Relaxed structures: P63/mmc TaS2(0001) on Cmcm ZrSi2(001)

14 cells of TaS2(0001) on 5 of ZrSi2(001), with [7-5-20] along [510]; the film is strained by +3.5% and −1.5% in the plane and −0.8% along its normal. The learned potential PET-MAD placed the film on the substrate, for up to three pairs of terminations. DFT then relaxed up to 6 Å on each side of the interface, with the rest of the substrate held and the rest of the film rigid, and the same atoms of each slab alone.

The interface (56 S, 70 Si, 28 Ta and 35 Zr atoms), relaxed in r2SCAN+rVV10:
189
Lattice="-9.2051 -7.4057 0 9.2051 -7.4057 0 0 0 35.84" pbc="T T F"
Si -7.36 -7.931 6.641
Si -3.678 -7.931 6.641
Si 0.004 -7.931 6.641
Si 3.686 -7.931 6.641
Si 7.368 -7.931 6.641
Zr 0.001 -13.268 6.883
Zr -5.522 -5.863 6.883
Zr -1.84 -5.863 6.883
Zr 1.842 -5.863 6.883
Zr 5.524 -5.863 6.883
Si -1.838 -11.192 6.951
Si 1.845 -11.192 6.951
Si -3.678 -3.786 6.951
Si 0.004 -3.786 6.951
Si 3.686 -3.786 6.951
Si -3.68 -11.109 8.596
Si 0.002 -11.109 8.596
Si 3.684 -11.109 8.596
Zr -5.522 -8.949 8.562
Zr -1.84 -8.949 8.562
Zr 1.842 -8.949 8.562
Zr 5.524 -8.949 8.562
Si -7.363 -6.678 8.637
Si -3.681 -6.678 8.637
Si 0.001 -6.678 8.637
Si 3.683 -6.678 8.637
Si 7.365 -6.678 8.637
Si -1.839 -3.703 8.596
Si 1.843 -3.703 8.596
Zr 0.001 -1.543 8.562
Zr 0 -13.243 10.477
Si -1.838 -11.099 10.495
Si 1.844 -11.099 10.495
Si -7.364 -8.21 10.453
Si -3.682 -8.21 10.453
Si 0.001 -8.21 10.453
Si 3.683 -8.21 10.453
Si 7.365 -8.21 10.453
Zr -5.523 -5.837 10.477
Zr -1.841 -5.837 10.477
Zr 1.841 -5.837 10.477
Zr 5.523 -5.837 10.477
Si -3.679 -3.694 10.495
Si 0.003 -3.694 10.495
Si 3.685 -3.694 10.495
Si -3.682 -11.108 12.29
Si 0 -11.108 12.29
Si 3.682 -11.108 12.29
Zr -5.523 -8.971 12.29
Zr -1.841 -8.971 12.29
Zr 1.841 -8.971 12.29
Zr 5.523 -8.971 12.29
Si -7.364 -6.635 12.29
Si -3.682 -6.635 12.29
Si 0 -6.635 12.29
Si 3.682 -6.635 12.29
Si 7.364 -6.635 12.29
Si -1.841 -3.702 12.29
Si 1.841 -3.702 12.29
Zr 0 -1.566 12.29
Zr 0.003 -13.265 14.143
Si -7.348 -8.153 14.149
Si -0.004 -8.19 14.136
Si 3.655 -8.194 14.113
Si 7.352 -8.173 14.113
Zr -5.522 -5.862 14.122
Zr -1.842 -5.855 14.097
Zr 1.84 -5.845 14.104
Zr 5.518 -5.849 14.126
Si -3.69 -3.718 14.114
Si 0.013 -3.7 14.122
Si -1.845 -11.111 14.16
Si 1.828 -11.128 14.152
Si -3.668 -8.159 14.159
Si 3.689 -3.691 14.152
Si -0.003 -6.669 15.911
Si 3.644 -6.719 15.919
Si -1.815 -3.676 15.916
Si 3.699 -11.13 15.987
Zr 1.81 -8.973 16.034
Zr 5.474 -8.952 15.959
Si -7.335 -6.657 16.016
Si 7.353 -6.697 15.954
Si -3.667 -6.62 15.959
Si 1.835 -3.662 15.998
Zr -0.029 -1.522 15.958
Si -3.708 -11.114 16.072
Si -0.02 -11.143 16.09
Zr -5.498 -8.93 16.052
Zr -1.831 -8.949 16.076
Si -3.622 -3.732 17.572
Si 1.837 -11.26 17.686
Zr 5.46 -6.042 17.707
Zr 1.839 -5.903 17.681
Zr -1.76 -5.806 17.701
Si 0.034 -3.67 17.686
Zr -0.027 -13.443 17.824
Si -1.897 -11.271 17.767
Si 3.669 -3.773 17.771
Si 7.276 -8.158 17.854
Si -7.36 -8.137 17.868
Si 3.597 -8.102 17.947
Zr -5.42 -5.896 17.859
Si -3.573 -7.954 17.97
Si 0.01 -7.976 17.967
S 1.266 -11.507 20.124
S -6.582 -7.304 20.146
S 3.914 -3.177 20.14
S 0.595 -2.65 20.135
S -0.664 -14.192 20.23
S -1.982 -11.039 20.181
S 6.548 -9.448 20.168
S 3.285 -8.906 20.191
S -0.025 -8.425 20.232
S 1.934 -5.744 20.243
S -1.378 -5.235 20.218
S -4.655 -4.695 20.179
S -3.306 -7.967 20.256
S 5.247 -6.253 20.253
Ta 1.122 -13.47 21.727
Ta 3.046 -10.876 21.729
Ta -6.801 -9.312 21.675
Ta -0.866 -1.392 21.727
Ta -2.178 -12.951 21.784
Ta -0.219 -10.355 21.751
Ta -3.547 -9.87 21.757
Ta 5.072 -8.247 21.762
Ta 1.755 -7.709 21.768
Ta -1.54 -7.168 21.766
Ta -4.839 -6.631 21.752
Ta 3.718 -5.027 21.793
Ta 0.402 -4.506 21.777
Ta -2.873 -3.968 21.756
S -0.652 -14.241 23.242
S -6.616 -7.378 23.226
S 1.296 -11.574 23.273
S -1.998 -11.034 23.294
S -5.33 -10.496 23.282
S 6.573 -9.461 23.286
S 3.272 -8.948 23.264
S -0.031 -8.411 23.276
S -3.331 -7.897 23.26
S 5.242 -6.295 23.282
S 1.928 -5.763 23.284
S -1.375 -5.229 23.284
S -4.645 -4.7 23.268
S 0.651 -2.572 23.261
S -0.468 -12.23 26.254
S -3.756 -11.702 26.254
S 4.792 -10.115 26.254
S 1.504 -9.586 26.254
S -1.784 -9.057 26.254
S -5.071 -8.528 26.254
S -8.359 -7.999 26.254
S 6.764 -7.47 26.254
S 3.476 -6.941 26.254
S 0.189 -6.412 26.254
S -3.099 -5.883 26.254
S -6.386 -5.354 26.254
S 2.162 -3.767 26.254
S -1.126 -3.238 26.254
Ta 1.047 -13.468 27.788
Ta -2.24 -12.939 27.788
Ta 3.02 -10.824 27.788
Ta -0.268 -10.295 27.788
Ta -3.555 -9.766 27.788
Ta -6.843 -9.237 27.788
Ta 4.992 -8.179 27.788
Ta 1.705 -7.65 27.788
Ta -1.583 -7.121 27.788
Ta -4.87 -6.592 27.788
Ta 3.677 -5.005 27.788
Ta 0.39 -4.476 27.788
Ta -2.898 -3.947 27.788
Ta -0.925 -1.302 27.788
S -0.468 -12.23 29.339
S -3.755 -11.701 29.339
S 4.792 -10.115 29.339
S 1.505 -9.586 29.339
S -1.783 -9.057 29.339
S -5.07 -8.528 29.339
S -8.358 -7.999 29.339
S 6.765 -7.47 29.339
S 3.477 -6.941 29.339
S 0.19 -6.412 29.339
S -3.098 -5.883 29.339
S -6.385 -5.354 29.339
S 2.162 -3.767 29.339
S -1.125 -3.238 29.339

The strained slab of P63/mmc TaS2(0001) alone (56 S and 28 Ta atoms), relaxed in r2SCAN+rVV10:
84
Lattice="-9.2051 -7.4057 0 9.2051 -7.4057 0 0 0 22.4" pbc="T T F"
S -0.734 -14.18 6.623
S 1.239 -11.535 6.623
S -2.049 -11.005 6.623
S -5.336 -10.477 6.623
S 6.499 -9.418 6.623
S 3.212 -8.89 6.622
S -0.076 -8.36 6.623
S -3.363 -7.832 6.623
S -6.651 -7.302 6.623
S 5.185 -6.245 6.623
S 1.896 -5.716 6.623
S -1.391 -5.187 6.622
S -4.678 -4.658 6.624
S 0.583 -2.542 6.623
Ta 1.032 -13.47 8.171
Ta -2.255 -12.94 8.171
Ta 3.004 -10.824 8.171
Ta -0.282 -10.296 8.171
Ta -3.57 -9.767 8.171
Ta -6.857 -9.237 8.171
Ta 4.977 -8.18 8.171
Ta 1.691 -7.652 8.171
Ta -1.598 -7.122 8.171
Ta -4.885 -6.593 8.171
Ta 3.663 -5.007 8.171
Ta 0.374 -4.476 8.171
Ta -2.911 -3.949 8.171
Ta -0.94 -1.304 8.171
S -0.736 -14.178 9.711
S 1.237 -11.532 9.711
S -2.051 -11.003 9.711
S -5.338 -10.475 9.711
S 6.497 -9.416 9.711
S 3.209 -8.888 9.711
S -0.078 -8.358 9.71
S -3.366 -7.83 9.711
S -6.654 -7.3 9.711
S 5.183 -6.243 9.711
S 1.894 -5.713 9.71
S -1.393 -5.185 9.711
S -4.68 -4.655 9.71
S 0.58 -2.54 9.711
S -0.608 -12.26 12.675
S 4.652 -10.144 12.675
S 1.364 -9.615 12.675
S -1.923 -9.086 12.675
S -5.211 -8.557 12.675
S 6.624 -7.499 12.675
S 3.337 -6.97 12.675
S 0.049 -6.441 12.675
S -3.238 -5.912 12.675
S -6.526 -5.383 12.675
S 5.309 -4.325 12.675
S 2.022 -3.796 12.675
S -1.266 -3.267 12.675
S 0.707 -0.622 12.675
Ta 0.908 -13.498 14.21
Ta 2.88 -10.853 14.21
Ta -0.407 -10.324 14.21
Ta -3.695 -9.795 14.21
Ta 4.853 -8.208 14.21
Ta 1.565 -7.679 14.21
Ta -1.722 -7.15 14.21
Ta -5.01 -6.621 14.21
Ta 6.825 -5.563 14.21
Ta 3.538 -5.034 14.21
Ta 0.25 -4.505 14.21
Ta -3.037 -3.976 14.21
Ta 2.223 -1.86 14.21
Ta -1.065 -1.331 14.21
S -0.607 -12.26 15.76
S 4.653 -10.144 15.76
S 1.365 -9.615 15.76
S -1.922 -9.086 15.76
S -5.21 -8.557 15.76
S 6.625 -7.499 15.76
S 3.338 -6.97 15.76
S 0.05 -6.441 15.76
S -3.237 -5.912 15.76
S -6.525 -5.383 15.76
S 5.31 -4.325 15.76
S 2.023 -3.796 15.76
S -1.265 -3.267 15.76
S 0.708 -0.622 15.76
